Relaxed structures: Fm-3m VN(100) on I4/mcm SrS2(112)

6 cells of VN(100) on 1 of SrS2(112), with [011] along [11-1]; the film is strained by −0.6% and −0.8% in the plane and +0.6% along its normal. The learned potential PET-MAD placed the film on the substrate, for up to three pairs of terminations. DFT then relaxed up to 6 Å on each side of the interface, with the rest of the substrate held and the rest of the film rigid, and the same atoms of each slab alone.

The interface (36 N, 28 S, 14 Sr and 36 V atoms), relaxed in r2SCAN+rVV10:
114
Lattice="5.7617 0 0 0 8.6307 0 0 0 44.8" pbc="T T F"
S 4.644 6.473 6.903
S 3.701 1.102 7.626
S 3.706 3.219 7.626
Sr 0.785 4.351 7.72
Sr 0.781 8.599 7.721
S 3.04 6.478 8.267
S 1.259 2.158 9.799
Sr 3.385 0.006 10.483
Sr 3.382 4.313 10.482
S 0.512 5.419 10.506
S 0.517 7.526 10.505
S 5.45 2.159 11.212
S 3.808 6.473 12.66
Sr 0.14 0 13.356
S 3.021 1.106 13.356
S 3.021 3.209 13.356
Sr 0.14 4.315 13.356
S 2.234 6.473 14.053
S 0.576 2.158 15.519
Sr 2.67 0 16.216
Sr 2.67 4.315 16.216
S 5.551 5.422 16.216
S 5.551 7.524 16.216
S 4.763 2.158 16.912
S 3.106 6.473 18.378
Sr 5.199 0 19.075
S 2.319 1.106 19.075
S 2.319 3.209 19.075
Sr 5.199 4.315 19.075
S 1.531 6.473 19.772
S 5.605 2.155 21.277
Sr 1.964 4.317 21.946
S 4.865 5.413 21.884
S 4.867 7.526 21.882
Sr 1.966 8.626 21.943
S 4.019 2.156 22.677
S 2.541 6.471 23.996
Sr 4.552 4.326 24.765
Sr 4.558 8.612 24.751
S 1.528 1.102 24.902
S 1.525 3.209 24.898
S 0.768 6.465 25.093
N 5.144 7.929 27.346
N 5.187 2.165 27.385
N 2.363 5.016 27.427
N 5.139 5.022 27.364
N 2.349 7.935 27.436
V 0.9 0.661 27.616
N 2.302 2.156 27.634
V 0.912 3.673 27.625
V 0.919 6.453 27.554
V 3.678 6.487 27.663
V 3.764 0.799 27.763
V 3.733 3.513 27.778
V 5.329 5.05 29.414
V 5.163 7.985 29.427
V 5.082 2.142 29.506
V 2.196 5.069 29.506
V 2.241 7.869 29.476
N 0.863 0.755 29.613
V 2.425 2.185 29.631
N 0.862 3.536 29.616
N 0.825 6.534 29.625
N 3.755 6.465 29.568
N 3.713 0.662 29.692
N 3.773 3.712 29.675
N 2.279 5.045 31.647
N 5.241 5.088 31.621
N 2.363 7.879 31.636
N 5.162 7.926 31.643
N 5.15 2.11 31.654
N 2.264 2.223 31.696
V 3.798 3.667 31.735
V 0.901 0.65 31.76
V 3.608 0.729 31.777
V 0.71 3.603 31.764
V 3.814 6.354 31.773
V 0.921 6.618 31.782
N 0.851 0.74 33.728
N 3.732 0.74 33.728
V 2.291 2.179 33.728
V 5.172 2.179 33.728
N 0.851 3.617 33.728
N 3.732 3.617 33.728
V 2.291 5.055 33.728
V 5.172 5.055 33.728
N 0.851 6.494 33.728
N 3.732 6.494 33.728
V 2.291 7.932 33.728
V 5.172 7.932 33.728
N 2.295 2.175 35.766
N 5.175 2.175 35.766
N 2.295 5.053 35.766
N 5.175 5.053 35.766
N 2.295 7.929 35.766
N 5.175 7.929 35.766
V 0.852 0.736 35.888
V 3.733 0.736 35.888
V 0.852 3.613 35.888
V 3.733 3.613 35.888
V 0.852 6.49 35.888
V 3.733 6.49 35.888
V 2.291 2.179 37.69
V 5.172 2.179 37.69
V 2.291 5.056 37.69
V 5.172 5.056 37.69
V 2.291 7.933 37.69
V 5.172 7.933 37.69
N 0.855 0.743 37.946
N 3.736 0.743 37.946
N 0.855 3.62 37.946
N 3.736 3.62 37.946
N 0.855 6.497 37.946
N 3.736 6.497 37.946

The strained slab of Fm-3m VN(100) alone (36 N and 36 V atoms), relaxed in r2SCAN+rVV10:
72
Lattice="5.7617 0 0 0 8.6307 0 0 0 24" pbc="T T F"
N 2.345 1.949 6.744
N 5.223 1.969 6.724
N 2.332 4.841 6.733
N 5.247 4.827 6.743
N 5.211 7.704 6.718
N 2.361 7.722 6.763
V 0.866 0.5 7.016
V 3.82 0.546 7.005
V 0.916 3.358 7.006
V 3.767 3.432 7.014
V 3.807 6.223 7.013
V 0.911 6.322 7.014
V 5.291 1.889 8.825
V 2.393 2.02 8.831
V 2.452 4.809 8.84
V 5.087 4.85 8.806
V 2.225 7.695 8.812
V 5.336 7.748 8.835
N 3.786 0.493 8.923
N 0.899 3.43 8.924
N 0.891 6.187 8.943
N 3.777 6.365 8.942
N 0.967 0.569 8.972
N 3.84 3.336 8.965
N 5.16 4.863 10.947
N 5.274 1.902 10.971
N 2.386 2.018 10.973
N 2.374 4.824 10.966
N 2.296 7.675 10.955
N 5.261 7.727 10.966
V 1.067 0.539 11.1
V 3.744 0.462 11.074
V 3.926 3.363 11.097
V 0.859 3.476 11.073
V 0.842 6.135 11.075
V 3.74 6.402 11.071
N 0.927 0.519 13.043
N 3.807 0.519 13.043
V 2.367 1.958 13.043
V 5.248 1.958 13.043
N 0.927 3.396 13.043
N 3.807 3.396 13.043
V 2.367 4.835 13.043
V 5.248 4.835 13.043
N 0.927 6.273 13.043
N 3.807 6.273 13.043
V 2.367 7.712 13.043
V 5.248 7.712 13.043
N 2.37 1.955 15.081
N 5.251 1.955 15.081
N 2.37 4.832 15.081
N 5.251 4.832 15.081
N 2.37 7.709 15.081
N 5.251 7.709 15.081
V 0.928 0.515 15.202
V 3.808 0.515 15.202
V 0.928 3.392 15.202
V 3.808 3.392 15.202
V 0.928 6.269 15.202
V 3.808 6.269 15.202
V 2.367 1.959 17.005
V 5.248 1.959 17.005
V 2.367 4.836 17.005
V 5.248 4.836 17.005
V 2.367 7.713 17.005
V 5.248 7.713 17.005
N 0.93 0.522 17.26
N 3.811 0.522 17.26
N 0.93 3.399 17.26
N 3.811 3.399 17.26
N 0.93 6.276 17.26
N 3.811 6.276 17.26
